Relaxed surfaces of LaOs2B2 (Fddd)

Miller indices refer to the conventional cell with roughly a = 6.6 Å, b = 9.2 Å, c = 10.2 Å. A slab's termination, or an adsorbate's site, needn't be the most stable one. Unless it was free, the lattice is the bulk crystal's, which may come from another functional.

A (111) slab with H added as an adsorbate (B8HLa4Os8), relaxed in RPBE with the first 11 atoms held:
21
Lattice="5.6949 0 0 -1.9364 5.7911 0 0 0 23.995" pbc="T T F"
La 4.315 1.185 6.637
B 2.891 3.562 7.11
Os 1.477 2.067 7.243
B 2.043 0.31 8.161
Os -1.276 4.431 8.197
Os 1.556 4.587 8.367
B 0.084 2.908 8.643
Os 0.507 1.052 9.626
B 3.014 5.124 9.807
La 3.364 2.177 10.179
La 0.509 4.379 11.316
B 0.871 1.415 11.691
Os 3.356 5.481 11.884
B 3.821 3.653 12.866
Os 2.361 1.963 13.112
Os -0.505 2.136 13.278
B 3.829 0.45 13.378
Os 2.43 4.481 14.323
B 1.03 2.998 14.369
La -0.363 5.423 14.886
H 2.605 4.971 15.938
